Relaxed crystal structures

BaPt5Si12 (C2/m), relaxed in r2SCAN:
{"group": "C2/m", "cell": {"a": 6.139, "b": 32.56, "c": 6.123, "beta": 90.14}, "sites": [["Ba", "4g", 0, 0.1249, 0], ["Pt", "2a", 0, 0, 0], ["Pt", "2d", 0, 0.5, 0.5], ["Pt", "4g", 0, 0.296, 0], ["Pt", "4g", 0, 0.4241, 0], ["Pt", "4h", 0, 0.0755, 0.5], ["Pt", "4h", 0, 0.2027, 0.5], ["Si", "8j", 0.0016, 0.3613, 0.2186], ["Si", "8j", 0.1366, 0.2211, 0.866], ["Si", "8j", 0.1378, 0.283, 0.6305], ["Si", "8j", 0.2185, 0.1383, 0.5007], ["Si", "8j", 0.2478, 0.46, 0.2517], ["Si", "8j", 0.2482, 0.46, 0.7487]]}

BaPd5Si12 (C2/m), relaxed in r2SCAN:
{"group": "C2/m", "cell": {"a": 6.166, "b": 32.544, "c": 6.134, "beta": 90.38}, "sites": [["Ba", "4g", 0, 0.1254, 0], ["Pd", "2a", 0, 0, 0], ["Pd", "2d", 0, 0.5, 0.5], ["Pd", "4g", 0, 0.2966, 0], ["Pd", "4g", 0, 0.424, 0], ["Pd", "4h", 0, 0.0757, 0.5], ["Pd", "4h", 0, 0.2033, 0.5], ["Si", "8j", 0.002, 0.361, 0.2187], ["Si", "8j", 0.1384, 0.224, 0.8669], ["Si", "8j", 0.1386, 0.2854, 0.6309], ["Si", "8j", 0.2178, 0.1388, 0.4998], ["Si", "8j", 0.2478, 0.4608, 0.2518], ["Si", "8j", 0.2481, 0.4606, 0.7487]]}

RaPt5Si12 (C2/m), relaxed in r2SCAN:
{"group": "C2/m", "cell": {"a": 6.158, "b": 32.637, "c": 6.141, "beta": 90.17}, "sites": [["Ra", "4g", 0, 0.1255, 0], ["Pt", "2a", 0, 0, 0], ["Pt", "2d", 0, 0.5, 0.5], ["Pt", "4g", 0, 0.2961, 0], ["Pt", "4g", 0, 0.4242, 0], ["Pt", "4h", 0, 0.0754, 0.5], ["Pt", "4h", 0, 0.2027, 0.5], ["Si", "8j", 0.0017, 0.3613, 0.2195], ["Si", "8j", 0.1367, 0.2218, 0.8657], ["Si", "8j", 0.1381, 0.2834, 0.6303], ["Si", "8j", 0.2194, 0.1383, 0.5008], ["Si", "8j", 0.247, 0.4601, 0.2525], ["Si", "8j", 0.2473, 0.4601, 0.7479]]}

SrPt5Si12 (C2/m), relaxed in r2SCAN:
{"group": "C2/m", "cell": {"a": 6.114, "b": 32.541, "c": 6.095, "beta": 90.11}, "sites": [["Sr", "4g", 0, 0.1218, 0], ["Pt", "2a", 0, 0, 0], ["Pt", "2d", 0, 0.5, 0.5], ["Pt", "4g", 0, 0.2954, 0], ["Pt", "4g", 0, 0.4235, 0], ["Pt", "4h", 0, 0.0762, 0.5], ["Pt", "4h", 0, 0.2031, 0.5], ["Si", "8j", 0.0014, 0.3608, 0.2173], ["Si", "8j", 0.1359, 0.2198, 0.8668], ["Si", "8j", 0.1375, 0.2823, 0.6307], ["Si", "8j", 0.2176, 0.1388, 0.5006], ["Si", "8j", 0.2478, 0.4597, 0.2517], ["Si", "8j", 0.2481, 0.4597, 0.7486]]}

CaPt5Si12 (C2/m), relaxed in r2SCAN:
{"group": "C2/m", "cell": {"a": 6.093, "b": 32.552, "c": 6.073, "beta": 90.1}, "sites": [["Ca", "4g", 0, 0.115, 0], ["Pt", "2a", 0, 0, 0], ["Pt", "2d", 0, 0.5, 0.5], ["Pt", "4g", 0, 0.2948, 0], ["Pt", "4g", 0, 0.423, 0], ["Pt", "4h", 0, 0.0767, 0.5], ["Pt", "4h", 0, 0.2038, 0.5], ["Si", "8j", 0.0012, 0.3603, 0.216], ["Si", "8j", 0.1349, 0.2184, 0.8679], ["Si", "8j", 0.1367, 0.2818, 0.6313], ["Si", "8j", 0.2166, 0.1394, 0.5007], ["Si", "8j", 0.2473, 0.4595, 0.2522], ["Si", "8j", 0.2475, 0.4596, 0.7481]]}

BaPt5Ge12 (C2/m), relaxed in r2SCAN:
{"group": "C2/m", "cell": {"a": 6.371, "b": 33.914, "c": 6.351, "beta": 90.01}, "sites": [["Ba", "4g", 0, 0.1216, 0], ["Pt", "2a", 0, 0, 0], ["Pt", "2d", 0, 0.5, 0.5], ["Pt", "4g", 0, 0.2966, 0], ["Pt", "4g", 0, 0.4238, 0], ["Pt", "4h", 0, 0.0756, 0.5], ["Pt", "4h", 0, 0.2011, 0.5], ["Ge", "8j", 0.0011, 0.3618, 0.2158], ["Ge", "8j", 0.14, 0.2177, 0.8634], ["Ge", "8j", 0.1415, 0.2814, 0.6338], ["Ge", "8j", 0.2165, 0.1374, 0.5015], ["Ge", "8j", 0.2485, 0.4599, 0.2511], ["Ge", "8j", 0.2486, 0.46, 0.7496]]}
